Relaxed point defects in W3O8Zn3 (R-3m)

Each is one defect in a periodic cell, named by the atoms that it adds and removes. Nearby atoms may have rearranged, and its site needn't be the most stable one. Unless it was free, the lattice is the bulk crystal's, which may come from another functional.

W in place of one O atom (O47W19Zn18, charge -2), loosely relaxed in r2SCAN:
84
Lattice="-8.643 -4.9901 0 -8.643 4.9901 0 -2.881 -1.6634 -10.784" pbc="T T T"
Zn -8.72 -5.022 -9.981
Zn -5.768 0.03 -9.976
Zn -11.551 -0.005 -9.943
O -10.385 -5.974 -9.614
O -5.851 -3.351 -9.601
O -11.512 -3.285 -9.565
O -8.613 1.762 -9.637
O -8.683 -3.064 -9.546
O -15.68 -0.922 -9.48
O -9.887 -0.747 -9.4
O -14.358 -3.167 -9.301
O -4.311 -0.984 -9.278
O -13.085 -0.904 -9.254
O -7.324 -0.858 -9.293
O -11.567 1.775 -9.256
W -9.906 2.544 -8.164
W -11.545 -4.822 -8.131
W -12.743 -2.626 -8.055
W -7.154 -2.6 -8.137
W -16.015 -2.546 -8.136
W -10.219 -2.454 -8.126
W -14.498 0.191 -8.118
W -8.617 0.326 -8.141
W -13.214 2.333 -8.109
W -9.071 -4.465 -7.376
O -14.402 -1.667 -6.986
O -8.644 -1.447 -7.009
O -11.61 3.273 -7.022
O -5.829 -1.752 -6.758
O -10.024 0.987 -6.765
O -12.846 -4.155 -6.662
O -17.228 -1.783 -6.682
O -11.485 -1.701 -6.679
O -13.102 0.841 -6.683
O -7.269 0.945 -6.683
O -15.735 0.871 -6.62
Zn -11.518 0.049 -5.844
Zn -5.764 0.004 -5.843
Zn -11.026 -3.562 -5.7
Zn -5.799 -3.332 -5.377
Zn -8.652 1.647 -5.396
Zn -9.182 -5.281 -5.184
Zn -14.389 -1.662 -4.976
Zn -8.654 -1.722 -5.013
Zn -2.93 -1.652 -5.015
O -12.843 -2.555 -4.146
O -10.173 -2.574 -4.072
O -4.435 -2.537 -4.111
O -8.665 0.088 -4.099
O -2.865 0.115 -4.068
O -9.998 2.497 -4.061
O -7.149 -2.562 -4.036
O -14.436 0.091 -4.029
O -7.304 2.476 -4.038
O -11.532 0.025 -3.797
O -5.785 0.002 -3.799
O -17.276 -0.023 -3.454
W -11.551 -1.874 -2.705
W -5.765 -1.869 -2.661
W -9.908 0.927 -2.661
W -7.414 0.919 -2.666
W -13.152 0.961 -2.661
W -4.146 0.975 -2.712
W -10.306 -4.021 -2.593
W -7.004 -4.036 -2.58
W -8.647 3.071 -2.572
O -12.843 -0.752 -1.516
O -10.212 -0.769 -1.485
O -7.102 -0.764 -1.501
O -4.449 -0.725 -1.527
O -11.52 1.532 -1.497
O -5.777 1.553 -1.526
O -8.671 -3.43 -1.438
O -15.96 -0.793 -1.437
O -1.385 -0.787 -1.408
O -11.599 -3.278 -1.167
O -5.721 -3.289 -1.15
O -8.659 1.594 -1.136
Zn -14.38 -1.648 -0.772
Zn -2.972 -1.683 -0.743
Zn -8.641 -1.644 -0.716
Zn -5.75 0.109 -0.051
Zn -0.155 -0.09 -0.017
Zn -11.464 -0.016 -0.001

W in place of one O atom (O47W19Zn18, charge -4), loosely relaxed in r2SCAN:
84
Lattice="-8.643 -4.9901 0 -8.643 4.9901 0 -2.881 -1.6634 -10.784" pbc="T T T"
Zn -2.975 -1.708 -10.779
Zn -14.373 -1.646 -10.762
Zn -8.67 -4.899 -9.911
Zn -11.552 0.028 -9.93
Zn -5.733 0.036 -9.929
O -10.295 -5.924 -9.569
O -11.492 -3.292 -9.561
O -8.717 -2.961 -9.649
O -14.453 1.616 -9.616
O -8.575 1.801 -9.621
O -15.684 -0.888 -9.401
O -9.885 -0.676 -9.367
O -14.34 -3.145 -9.327
O -4.257 -0.973 -9.325
O -13.068 -0.932 -9.32
O -7.306 -0.835 -9.298
O -11.485 1.821 -9.314
W -7.188 -2.642 -8.184
W -9.874 2.55 -8.151
W -11.519 -4.812 -8.099
W -12.723 -2.619 -8.056
W -15.964 -2.54 -8.118
W -10.209 -2.426 -8.133
W -14.383 0.215 -8.095
W -8.586 0.35 -8.131
W -13.169 2.316 -8.125
W -9.107 -4.385 -7.28
O -11.612 3.258 -7.077
O -14.346 -1.662 -6.962
O -8.63 -1.408 -7.029
O -5.83 -1.787 -6.766
O -17.151 -1.789 -6.651
O -15.715 0.84 -6.655
O -7.211 0.937 -6.669
O -9.989 0.998 -6.743
O -12.817 -4.145 -6.639
O -11.461 -1.698 -6.65
O -13.067 0.877 -6.589
Zn -5.728 -0.047 -5.851
Zn -11.485 0.054 -5.825
Zn -11.03 -3.561 -5.659
Zn -5.809 -3.321 -5.385
Zn -8.609 1.611 -5.382
Zn -18.012 -0.487 -5.17
Zn -8.673 -1.885 -5.101
Zn -14.385 -1.651 -4.963
Zn -2.938 -1.647 -5.05
O -12.842 -2.533 -4.111
O -4.432 -2.52 -4.095
O -8.662 0.072 -4.072
O -10.184 -2.554 -4.026
O -7.142 -2.555 -4.029
O -14.432 0.103 -4.018
O -2.904 0.146 -4.004
O -9.987 2.457 -4.037
O -7.294 2.479 -4.024
O -11.522 0.035 -3.76
O -5.777 0.015 -3.782
O -17.286 -0.004 -3.465
W -11.546 -1.854 -2.672
W -5.76 -1.857 -2.653
W -7.411 0.923 -2.659
W -4.147 1.008 -2.678
W -10.307 -4.005 -2.57
W -7.009 -4.027 -2.573
W -9.885 0.929 -2.64
W -13.153 0.979 -2.65
W -8.642 3.085 -2.565
O -10.206 -0.762 -1.455
O -7.101 -0.752 -1.503
O -12.84 -0.719 -1.482
O -4.439 -0.713 -1.527
O -11.516 1.546 -1.484
O -5.792 1.594 -1.501
O -8.659 -3.416 -1.419
O -15.954 -0.772 -1.423
O -1.369 -0.771 -1.399
O -11.596 -3.261 -1.133
O -5.721 -3.276 -1.136
O -8.647 1.607 -1.122
Zn -2.958 -1.661 -0.751
Zn -14.379 -1.606 -0.747
Zn -8.63 -1.629 -0.706
Zn -5.75 0.21 -0.054

W in place of one O atom (O47W19Zn18, charge +1, atomic moments summing to 0.9 μB), loosely relaxed in r2SCAN:
84
Lattice="-8.643 -4.9901 0 -8.643 4.9901 0 -2.881 -1.6634 -10.784" pbc="T T T"
Zn -9.718 -4.376 -10.684
Zn -15.163 -1.24 -10.568
Zn -11.412 -0.063 -9.99
Zn -5.66 -0.063 -9.985
O -11.334 -3.434 -9.627
O -14.339 1.607 -9.641
O -8.56 1.63 -9.631
O -8.583 -3.27 -9.506
O -18.752 -0.913 -9.494
O -9.845 -0.95 -9.261
O -4.11 -0.972 -9.252
O -7.248 -0.923 -9.284
O -11.469 1.746 -9.288
O -14.217 -3.33 -9.156
O -12.856 -0.995 -9.153
W -17.088 -0.111 -8.32
W -7.008 -2.671 -8.159
W -15.847 -2.544 -8.19
W -14.365 0.011 -8.208
W -11.365 -4.882 -8.071
W -12.657 -2.68 -8.121
W -10.089 -2.683 -8.079
W -8.561 0.249 -8.114
W -13.137 2.296 -8.126
W -9.837 2.404 -8.146
O -14.268 -1.749 -6.999
O -8.551 -1.679 -6.993
O -11.467 3.254 -6.998
O -11.401 -1.788 -6.755
O -5.737 -1.809 -6.753
O -13.008 0.788 -6.779
O -7.198 0.89 -6.75
O -12.796 -4.202 -6.742
O -17.153 -1.715 -6.702
O -15.748 0.724 -6.731
O -9.94 0.889 -6.727
O -10.153 -4.114 -6.488
Zn -11.464 -0.026 -5.849
Zn -5.712 -0.045 -5.84
Zn -8.658 -4.998 -5.583
Zn -14.371 1.609 -5.466
Zn -11.548 -3.291 -5.359
Zn -8.59 1.645 -5.416
Zn -14.403 -1.698 -4.981
Zn -8.638 -1.667 -4.959
Zn -11.494 3.339 -4.97
O -7.099 -2.585 -4.154
O -13.044 2.434 -4.165
O -12.877 -2.544 -4.075
O -14.411 0.079 -4.135
O -8.653 0.101 -4.086
O -7.285 2.433 -4.071
O -9.966 2.453 -4.095
O -10.163 -2.52 -4.028
O -2.86 0.104 -4.047
O -11.522 0 -3.812
O -5.763 -0.001 -3.797
O -17.289 -0.005 -3.68
W -5.745 -1.887 -2.733
W -15.634 0.933 -2.695
W -13.137 0.936 -2.733
W -9.911 0.945 -2.66
W -7.408 0.925 -2.656
W -4.131 0.942 -2.653
W -10.281 -4.026 -2.616
W -11.543 -1.856 -2.636
W -8.639 3.082 -2.641
O -15.965 -0.758 -1.485
O -7.082 -0.829 -1.451
O -4.456 -0.769 -1.508
O -1.318 -0.755 -1.455
O -12.882 -0.712 -1.471
O -10.279 -0.714 -1.543
O -11.572 1.54 -1.507
O -5.782 1.513 -1.482
O -8.586 -3.425 -1.422
O -14.339 1.651 -1.243
O -11.542 -3.316 -1.134
O -8.646 1.639 -1.146
Zn -14.416 -1.669 -0.792
Zn -2.896 -1.656 -0.798
Zn -8.816 -1.551 -0.836
Zn -5.675 0.106 -0.02
Zn -8.688 4.858 -0.009

W in place of one O atom (O47W19Zn18, charge -3, atomic moments summing to 0.9 μB), loosely relaxed in r2SCAN:
84
Lattice="-8.643 -4.9901 0 -8.643 4.9901 0 -2.881 -1.6634 -10.784" pbc="T T T"
Zn -14.318 -1.675 -10.777
Zn -8.678 -4.981 -9.93
Zn -11.546 0.009 -9.922
Zn -5.762 0.038 -9.942
O -10.344 -5.937 -9.62
O -5.856 -3.359 -9.596
O -11.499 -3.267 -9.556
O -8.679 -3.022 -9.564
O -8.586 1.771 -9.617
O -15.652 -0.938 -9.501
O -9.886 -0.727 -9.368
O -14.329 -3.155 -9.305
O -4.275 -0.965 -9.319
O -7.309 -0.858 -9.277
O -11.517 1.799 -9.277
O -13.079 -0.881 -9.239
W -9.895 2.574 -8.158
W -11.532 -4.806 -8.135
W -7.152 -2.634 -8.128
W -15.986 -2.542 -8.119
W -10.197 -2.459 -8.107
W -14.538 0.194 -8.106
W -8.588 0.338 -8.119
W -13.187 2.349 -8.117
W -12.722 -2.607 -8.041
W -9.078 -4.511 -7.319
O -14.387 -1.663 -6.962
O -8.636 -1.452 -6.991
O -11.621 3.265 -7.04
O -10.02 1.001 -6.764
O -17.18 -1.79 -6.655
O -5.837 -1.755 -6.742
O -11.451 -1.7 -6.652
O -13.112 0.831 -6.686
O -12.815 -4.143 -6.637
O -7.119 -4.098 -6.588
O -7.24 0.948 -6.648
Zn -11.519 0.062 -5.853
Zn -5.734 0.001 -5.848
Zn -10.991 -3.566 -5.694
Zn -5.785 -3.309 -5.385
Zn -8.639 1.635 -5.391
Zn -17.92 -0.423 -5.148
Zn -14.384 -1.65 -4.965
Zn -8.644 -1.721 -5.011
Zn -2.948 -1.627 -5.041
O -10.164 -2.561 -4.061
O -12.841 -2.533 -4.118
O -4.422 -2.516 -4.102
O -8.652 0.096 -4.083
O -9.983 2.518 -4.054
O -7.132 -2.542 -4.026
O -14.419 0.113 -4.025
O -2.874 0.135 -4.042
O -7.291 2.488 -4.026
O -11.517 0.043 -3.785
O -5.771 0.02 -3.78
O -17.262 0.001 -3.455
W -11.537 -1.854 -2.691
W -9.894 0.946 -2.651
W -7.4 0.935 -2.654
W -13.138 0.983 -2.653
W -4.137 0.998 -2.69
W -10.294 -4.004 -2.582
W -6.987 -4.018 -2.576
W -5.749 -1.853 -2.649
W -8.63 3.094 -2.561
O -10.188 -0.753 -1.477
O -12.83 -0.731 -1.511
O -7.092 -0.747 -1.494
O -4.434 -0.706 -1.517
O -11.502 1.553 -1.492
O -5.772 1.577 -1.503
O -8.653 -3.414 -1.433
O -15.937 -0.778 -1.433
O -1.372 -0.773 -1.401
O -11.582 -3.258 -1.148
O -5.705 -3.274 -1.139
O -8.648 1.613 -1.124
Zn -2.962 -1.665 -0.728
Zn -14.359 -1.619 -0.744
Zn -8.621 -1.635 -0.702
Zn -0.126 -0.073 -0.006
Zn -5.744 0.148 -0.031

O in place of one Zn atom (O49W18Zn17, charge -2, atomic moments summing to 1.9 μB), loosely relaxed in r2SCAN:
84
Lattice="-8.643 -4.9901 0 -8.643 4.9901 0 -2.881 -1.6634 -10.784" pbc="T T T"
Zn -14.419 -1.674 -10.754
Zn -8.65 -1.721 -10.748
Zn -11.579 -0.033 -9.997
Zn -8.592 -4.945 -9.932
Zn -5.737 -0.098 -9.83
O -11.569 -3.325 -9.627
O -8.632 1.7 -9.62
O -5.848 -3.252 -9.536
O -4.008 -0.923 -9.502
O -7.456 -0.911 -9.37
O -14.436 -3.19 -9.331
O -18.785 -0.88 -9.28
O -15.697 -0.883 -9.265
O -13.136 -0.876 -9.267
O -10.026 -0.906 -9.322
O -11.426 1.757 -9.323
O -8.638 -3.175 -9.19
W -13.058 2.407 -8.159
W -11.546 -4.768 -8.133
W -16.037 -2.609 -8.101
W -12.826 -2.634 -8.104
W -10.333 -2.583 -8.125
W -8.688 0.229 -8.14
W -9.881 2.408 -8.114
W -14.421 0.272 -8.044
W -7.043 -2.475 -7.9
O -5.614 -1.07 -7.755
O -8.878 -1.586 -7.079
O -14.415 -1.666 -6.968
O -2.847 -1.638 -6.986
O -15.939 0.728 -6.91
O -12.933 0.814 -6.863
O -12.873 -4.112 -6.662
O -10.18 -4.1 -6.704
O -17.29 -1.783 -6.659
O -11.577 -1.778 -6.693
O -10.031 0.903 -6.706
O -7.328 0.876 -6.704
O -6.768 -2.02 -5.977
Zn -5.843 -0.262 -5.897
Zn -17.298 -0.009 -5.771
Zn -11.537 -0.012 -5.799
Zn -11.519 -3.346 -5.378
Zn -8.637 1.609 -5.385
Zn -14.391 -1.677 -4.971
Zn -8.48 -1.747 -5.026
Zn -11.546 3.295 -4.982
O -10.13 -2.586 -4.068
O -8.628 0.05 -4.074
O -2.847 0.068 -4.056
O -9.99 2.402 -4.07
O -7.264 2.39 -4.071
O -12.86 -2.574 -4.045
O -4.35 -2.511 -3.97
O -14.414 -0.004 -3.956
O -11.492 -0.045 -3.772
O -5.737 -0.05 -3.726
O -17.26 -0.047 -3.748
O -7.288 -2.519 -3.64
W -13.102 0.9 -2.669
W -9.865 0.891 -2.653
W -7.369 0.885 -2.652
W -8.625 3.046 -2.657
W -10.241 -4.087 -2.635
W -11.486 -1.932 -2.638
W -5.706 -1.922 -2.628
W -15.606 0.863 -2.623
W -4.099 0.902 -2.634
O -8.59 -3.528 -1.454
O -15.919 -0.843 -1.477
O -12.809 -0.802 -1.47
O -4.395 -0.816 -1.471
O -11.484 1.505 -1.465
O -5.742 1.469 -1.466
O -9.932 4.163 -1.47
O -10.189 -0.789 -1.448
O -7.04 -0.814 -1.418
O -8.627 1.614 -1.157
O -11.495 -3.372 -1.121
O -14.326 1.599 -1.131
Zn -14.342 -1.732 -0.765
Zn -8.633 -1.72 -0.781
Zn -11.486 3.295 -0.699
Zn -17.18 -0.057 -0.018

O in place of one Zn atom (O49W18Zn17, charge -4), loosely relaxed in r2SCAN:
84
Lattice="-8.643 -4.9901 0 -8.643 4.9901 0 -2.881 -1.6634 -10.784" pbc="T T T"
Zn -8.649 -1.647 -10.78
O -12.594 1.91 -10.275
Zn -8.735 -5.026 -9.999
Zn -5.817 -0.033 -10.033
Zn -11.613 0.175 -10.012
O -11.581 -3.342 -9.654
O -6.177 -3.448 -9.621
O -8.706 1.634 -9.592
O -14.423 -3.203 -9.379
O -15.819 -0.992 -9.372
O -13.165 -0.921 -9.359
O -8.781 -3.198 -9.347
O -10.011 -0.878 -9.336
O -7.383 -0.939 -9.341
O -18.85 -0.929 -9.135
O -4.373 -0.808 -9.087
O -11.378 1.311 -8.446
W -13.225 2.252 -8.449
W -12.815 -2.59 -8.159
W -10.344 -2.573 -8.167
W -11.582 -4.787 -8.117
W -16.019 -2.661 -8.133
W -7.141 -2.674 -8.08
W -14.584 0.166 -8.131
W -8.626 0.206 -8.086
W -9.902 2.407 -8.024
O -14.422 -1.688 -7.013
O -8.711 -1.65 -6.991
O -2.836 -1.593 -6.941
O -5.765 -1.753 -6.81
O -13.161 0.878 -6.816
O -12.888 -4.075 -6.694
O -10.189 -4.076 -6.739
O -17.223 -1.742 -6.691
O -11.579 -1.709 -6.717
O -7.215 0.841 -6.66
O -9.858 0.86 -6.564
O -7.136 -4.093 -6.549
Zn -11.552 0.108 -5.981
Zn -8.688 -4.966 -5.846
Zn -5.711 -0.072 -5.842
Zn -11.521 -3.253 -5.429
Zn -5.687 -3.228 -5.443
Zn -8.508 1.679 -5.38
Zn -14.358 -1.594 -5.012
Zn -8.59 -1.629 -5.004
Zn -2.811 -1.618 -4.981
O -12.868 -2.497 -4.127
O -10.139 -2.474 -4.132
O -7.048 -2.474 -4.086
O -4.336 -2.499 -4.115
O -8.566 0.099 -4.109
O -14.331 0.155 -4.11
O -2.851 0.164 -4.134
O -9.926 2.464 -4.124
O -7.19 2.473 -4.085
O -8.583 -4.939 -3.86
O -11.493 0.048 -3.815
O -5.692 0.014 -3.78
W -10.205 -3.992 -2.735
W -6.965 -4.015 -2.698
W -11.507 -1.838 -2.693
W -5.677 -1.847 -2.658
W -13.091 0.986 -2.677
W -9.829 0.967 -2.693
W -7.341 0.955 -2.671
W -4.079 0.983 -2.68
W -8.576 3.155 -2.711
O -1.389 -0.761 -1.908
O -8.595 -3.348 -1.691
O -15.852 -0.762 -1.678
O -7.025 -0.752 -1.461
O -12.826 -0.73 -1.475
O -10.173 -0.732 -1.5
O -4.33 -0.732 -1.492
O -5.71 1.549 -1.469
O -11.459 1.568 -1.515
O -11.457 -3.301 -1.194
O -14.364 1.682 -1.169
O -8.576 1.687 -1.204
Zn -8.621 -1.658 -0.795
Zn -14.414 -1.626 -0.755
Zn -11.29 3.39 -0.713
Zn -11.518 0.035 -0.03

O in place of one Zn atom (O49W18Zn17, charge -1, atomic moments summing to 0.9 μB), loosely relaxed in r2SCAN:
84
Lattice="-8.643 -4.9901 0 -8.643 4.9901 0 -2.881 -1.6634 -10.784" pbc="T T T"
Zn -14.419 -1.677 -10.759
Zn -8.622 -1.705 -10.753
Zn -11.574 -0.046 -10.006
Zn -8.597 -4.944 -9.931
Zn -5.724 -0.075 -9.896
O -11.576 -3.332 -9.631
O -8.642 1.701 -9.63
O -5.798 -3.266 -9.518
O -4.035 -0.939 -9.484
O -14.437 -3.193 -9.327
O -18.799 -0.887 -9.291
O -15.691 -0.875 -9.253
O -10.01 -0.907 -9.341
O -7.399 -0.913 -9.335
O -11.519 1.763 -9.311
O -8.616 -3.163 -9.185
O -13.132 -0.863 -9.237
W -11.551 -4.767 -8.133
W -16.041 -2.614 -8.109
W -12.825 -2.635 -8.104
W -10.339 -2.588 -8.133
W -8.694 0.228 -8.149
W -13.037 2.368 -8.125
W -9.877 2.412 -8.117
W -14.423 0.265 -8.036
W -7.04 -2.485 -7.897
O -5.528 -1.175 -7.663
O -8.877 -1.596 -7.095
O -14.421 -1.66 -6.969
O -11.504 3.325 -6.988
O -15.952 0.71 -6.924
O -12.964 0.893 -6.802
O -12.885 -4.112 -6.666
O -10.191 -4.1 -6.707
O -17.299 -1.797 -6.672
O -11.582 -1.761 -6.703
O -10.033 0.896 -6.718
O -7.322 0.857 -6.723
O -6.793 -2.035 -6.002
Zn -5.845 -0.255 -5.855
Zn -8.671 -5.007 -5.774
Zn -11.527 -0.008 -5.782
Zn -11.526 -3.341 -5.382
Zn -8.631 1.597 -5.389
Zn -8.495 -1.751 -5.015
Zn -14.394 -1.676 -4.957
Zn -11.53 3.288 -4.952
O -12.86 -2.572 -4.052
O -10.135 -2.582 -4.079
O -8.625 0.048 -4.072
O -2.847 0.069 -4.067
O -9.979 2.397 -4.076
O -7.267 2.389 -4.075
O -14.406 0.002 -3.954
O -12.991 2.478 -3.96
O -17.261 -0.046 -3.76
O -11.494 -0.038 -3.771
O -7.275 -2.52 -3.652
O -5.738 -0.05 -3.741
W -13.107 0.905 -2.666
W -7.369 0.887 -2.651
W -8.624 3.049 -2.66
W -10.244 -4.082 -2.648
W -11.486 -1.927 -2.647
W -5.71 -1.922 -2.627
W -15.606 0.871 -2.627
W -9.863 0.893 -2.65
W -4.099 0.904 -2.643
O -8.594 -3.515 -1.469
O -15.931 -0.831 -1.473
O -12.81 -0.799 -1.473
O -4.392 -0.811 -1.468
O -11.486 1.505 -1.458
O -5.737 1.469 -1.465
O -9.927 4.174 -1.474
O -10.194 -0.785 -1.446
O -7.033 -0.809 -1.419
O -8.625 1.619 -1.154
O -11.493 -3.365 -1.136
O -14.333 1.602 -1.125
Zn -14.35 -1.724 -0.783
Zn -8.631 -1.709 -0.791
Zn -11.477 3.303 -0.711
Zn -17.195 -0.02 -0.033

O in place of one Zn atom (O49W18Zn17, charge -3, atomic moments summing to 0.9 μB), loosely relaxed in r2SCAN:
84
Lattice="-8.643 -4.9901 0 -8.643 4.9901 0 -2.881 -1.6634 -10.784" pbc="T T T"
Zn -14.425 -1.676 -10.761
Zn -8.644 -1.725 -10.756
Zn -11.58 -0.031 -10
Zn -8.584 -4.94 -9.935
Zn -5.732 -0.1 -9.83
O -11.567 -3.323 -9.626
O -8.632 1.707 -9.618
O -5.844 -3.253 -9.54
O -3.996 -0.921 -9.508
O -7.46 -0.907 -9.373
O -14.436 -3.191 -9.329
O -18.777 -0.873 -9.27
O -15.698 -0.888 -9.25
O -13.134 -0.879 -9.268
O -10.028 -0.899 -9.315
O -11.421 1.757 -9.321
O -8.641 -3.171 -9.181
W -13.054 2.416 -8.162
W -11.54 -4.766 -8.133
W -16.036 -2.615 -8.097
W -12.827 -2.633 -8.105
W -10.335 -2.577 -8.123
W -8.686 0.238 -8.141
W -14.419 0.274 -8.053
W -9.88 2.415 -8.112
W -7.033 -2.466 -7.91
O -5.608 -1.051 -7.771
O -8.88 -1.578 -7.076
O -14.415 -1.666 -6.966
O -2.843 -1.632 -6.983
O -15.943 0.729 -6.922
O -12.919 0.809 -6.888
O -12.869 -4.11 -6.659
O -10.178 -4.093 -6.701
O -17.285 -1.779 -6.656
O -11.579 -1.773 -6.691
O -10.03 0.908 -6.705
O -7.325 0.874 -6.697
O -6.763 -2.014 -6.008
Zn -5.833 -0.27 -5.882
Zn -8.641 -4.99 -5.752
Zn -11.543 -0.004 -5.788
Zn -11.523 -3.347 -5.371
Zn -8.637 1.61 -5.379
Zn -8.468 -1.762 -5.018
Zn -11.567 3.285 -4.954
Zn -14.396 -1.657 -4.947
O -10.142 -2.59 -4.071
O -4.404 -2.541 -4.074
O -14.423 0.048 -4.052
O -8.628 0.049 -4.076
O -2.849 0.068 -4.05
O -9.991 2.398 -4.068
O -7.269 2.388 -4.065
O -12.865 -2.576 -4.041
O -11.49 -0.053 -3.777
O -7.317 -2.531 -3.663
O -17.273 -0.057 -3.745
O -5.74 -0.047 -3.727
W -13.126 0.913 -2.683
W -9.87 0.885 -2.652
W -10.238 -4.088 -2.629
W -5.705 -1.951 -2.617
W -11.487 -1.934 -2.632
W -15.585 0.865 -2.607
W -7.367 0.876 -2.645
W -4.103 0.899 -2.628
W -8.631 3.045 -2.646
O -15.933 -0.867 -1.456
O -12.793 -0.805 -1.456
O -10.177 -0.799 -1.455
O -5.744 1.477 -1.463
O -9.941 4.157 -1.466
O -8.596 -3.535 -1.441
O -7.038 -0.806 -1.402
O -4.392 -0.799 -1.449
O -11.475 1.486 -1.445
O -8.63 1.604 -1.154
O -11.494 -3.372 -1.115
O -14.307 1.589 -1.104
Zn -14.336 -1.719 -0.773
Zn -8.622 -1.727 -0.789
Zn -11.496 3.281 -0.709
Zn -17.17 -0.059 -0.026

O in place of one W atom (O49W17Zn18, charge -2), loosely relaxed in r2SCAN:
84
Lattice="-8.643 -4.9901 0 -8.643 4.9901 0 -2.881 -1.6634 -10.784" pbc="T T T"
Zn -8.619 -1.593 -10.758
Zn -11.476 3.278 -10.782
Zn -8.787 -4.99 -10.005
Zn -11.583 -0.118 -9.98
O -15.037 -3.071 -9.813
Zn -5.683 0.166 -9.805
O -14.49 1.61 -9.639
O -8.863 1.581 -9.634
O -11.42 -3.375 -9.539
O -4.207 -1.097 -9.447
O -13.241 -0.776 -9.367
O -10.02 -1.007 -9.295
O -7.325 -0.946 -9.32
O -11.558 1.69 -9.306
O -10.306 -5.904 -9.232
O -8.693 -3.262 -9.135
O -15.927 -0.796 -9.149
W -16.105 -2.627 -8.206
W -13.176 2.332 -8.195
O -13.395 -4.095 -8.111
W -10.341 -2.694 -8.085
W -7.037 -2.627 -8.123
W -14.461 0.117 -8.136
W -8.703 0.177 -8.123
W -9.964 2.302 -8.104
W -11.662 -4.826 -8.025
O -11.539 3.177 -7.101
O -8.633 -1.706 -6.998
O -14.673 -1.593 -6.973
O -10.069 -4.21 -6.793
O -11.36 -1.773 -6.771
O -5.763 -1.753 -6.814
O -13.05 0.791 -6.798
O -7.137 -4.091 -6.697
O -17.385 -1.777 -6.711
O -7.352 0.9 -6.736
O -9.999 0.851 -6.645
Zn -5.624 0.215 -6.422
O -3.771 0.165 -6.105
Zn -17.242 -0.057 -5.791
Zn -11.533 -0.047 -5.846
Zn -11.523 -3.266 -5.427
Zn -5.728 -3.265 -5.439
Zn -8.634 1.712 -5.383
Zn -14.403 -1.634 -5.052
Zn -2.958 -1.449 -5.054
Zn -8.598 -1.614 -4.996
O -12.848 -2.508 -4.068
O -10.135 -2.52 -4.08
O -7.076 -2.484 -4.093
O -4.389 -2.471 -4.113
O -8.597 0.139 -4.074
O -14.365 0.158 -4.1
O -9.985 2.528 -4.073
O -7.25 2.488 -4.075
O -2.763 0.111 -3.854
O -8.591 -4.939 -3.753
O -11.49 0.049 -3.813
O -5.716 0.067 -3.619
W -6.966 -3.986 -2.664
W -11.482 -1.822 -2.668
W -5.728 -1.807 -2.655
W -13.114 1.013 -2.698
W -9.85 1.003 -2.673
W -8.602 3.153 -2.657
W -10.213 -3.96 -2.592
W -7.347 0.992 -2.639
W -4.087 1.013 -2.595
O -12.834 -0.678 -1.598
O -8.562 -3.393 -1.452
O -15.901 -0.705 -1.469
O -10.14 -0.705 -1.493
O -1.278 -0.712 -1.467
O -11.492 1.566 -1.502
O -5.729 1.606 -1.459
O -7.04 -0.711 -1.406
O -4.404 -0.699 -1.423
O -5.716 -3.276 -1.16
O -8.62 1.709 -1.156
O -11.456 -3.214 -1.119
Zn -2.836 -1.625 -0.776
Zn -14.271 -1.585 -0.722
Zn -8.617 -1.604 -0.673
Zn -11.411 0.034 -0.007

O in place of one W atom (O49W17Zn18, charge -4), loosely relaxed in r2SCAN:
84
Lattice="-8.643 -4.9901 0 -8.643 4.9901 0 -2.881 -1.6634 -10.784" pbc="T T T"
Zn -14.313 -1.663 -10.773
Zn -11.461 3.276 -10.774
Zn -8.638 -1.619 -10.738
Zn -8.763 -4.983 -9.996
Zn -11.609 -0.117 -9.954
O -15.109 -3.13 -9.868
Zn -5.676 0.142 -9.783
O -5.851 -3.365 -9.644
O -11.461 -3.329 -9.564
O -8.894 1.585 -9.634
O -4.184 -1.087 -9.473
O -13.27 -0.782 -9.415
O -10.038 -0.985 -9.289
O -7.357 -0.929 -9.334
O -11.549 1.704 -9.318
O -10.271 -5.903 -9.24
O -8.702 -3.239 -9.203
O -15.898 -0.829 -9.208
O -13.419 -4.061 -8.151
W -16.118 -2.623 -8.224
W -13.196 2.327 -8.186
W -11.634 -4.792 -8.053
W -10.361 -2.71 -8.095
W -7.032 -2.628 -8.118
W -14.463 0.156 -8.129
W -8.717 0.177 -8.129
W -9.974 2.31 -8.102
O -11.537 3.18 -7.096
O -8.64 -1.692 -6.998
O -14.692 -1.582 -6.977
O -10.07 -4.192 -6.757
O -17.388 -1.775 -6.704
O -11.399 -1.776 -6.736
O -5.77 -1.777 -6.741
O -13.076 0.823 -6.718
O -7.362 0.902 -6.747
O -7.129 -4.066 -6.642
O -10.003 0.857 -6.639
Zn -5.621 0.197 -6.526
O -3.782 0.191 -6.127
Zn -11.544 -0.057 -5.859
Zn -17.237 -0.047 -5.802
Zn -11.523 -3.264 -5.429
Zn -5.732 -3.269 -5.402
Zn -8.626 1.711 -5.385
Zn -14.379 -1.643 -5.069
Zn -2.995 -1.426 -5.082
Zn -8.596 -1.625 -5.006
O -12.847 -2.514 -4.073
O -10.13 -2.525 -4.093
O -7.085 -2.481 -4.065
O -4.38 -2.464 -4.096
O -14.36 0.144 -4.081
O -8.587 0.136 -4.077
O -9.972 2.526 -4.067
O -7.236 2.482 -4.079
O -2.756 0.119 -3.881
O -11.479 0.051 -3.805
O -8.577 -4.948 -3.746
O -5.71 0.06 -3.595
W -11.473 -1.83 -2.665
W -13.103 1.014 -2.69
W -9.838 1.002 -2.67
W -8.586 3.145 -2.654
W -10.211 -3.964 -2.593
W -6.955 -3.995 -2.649
W -5.72 -1.812 -2.638
W -7.338 0.99 -2.632
W -4.073 1.008 -2.587
O -12.822 -0.67 -1.598
O -15.878 -0.72 -1.466
O -10.137 -0.699 -1.49
O -1.26 -0.728 -1.469
O -11.477 1.581 -1.52
O -8.549 -3.409 -1.44
O -7.045 -0.716 -1.405
O -4.395 -0.71 -1.416
O -5.728 1.59 -1.434
O -5.701 -3.284 -1.153
O -8.611 1.706 -1.15
O -11.441 -3.222 -1.116
Zn -2.82 -1.626 -0.768
Zn -14.228 -1.603 -0.705
Zn -8.621 -1.615 -0.685
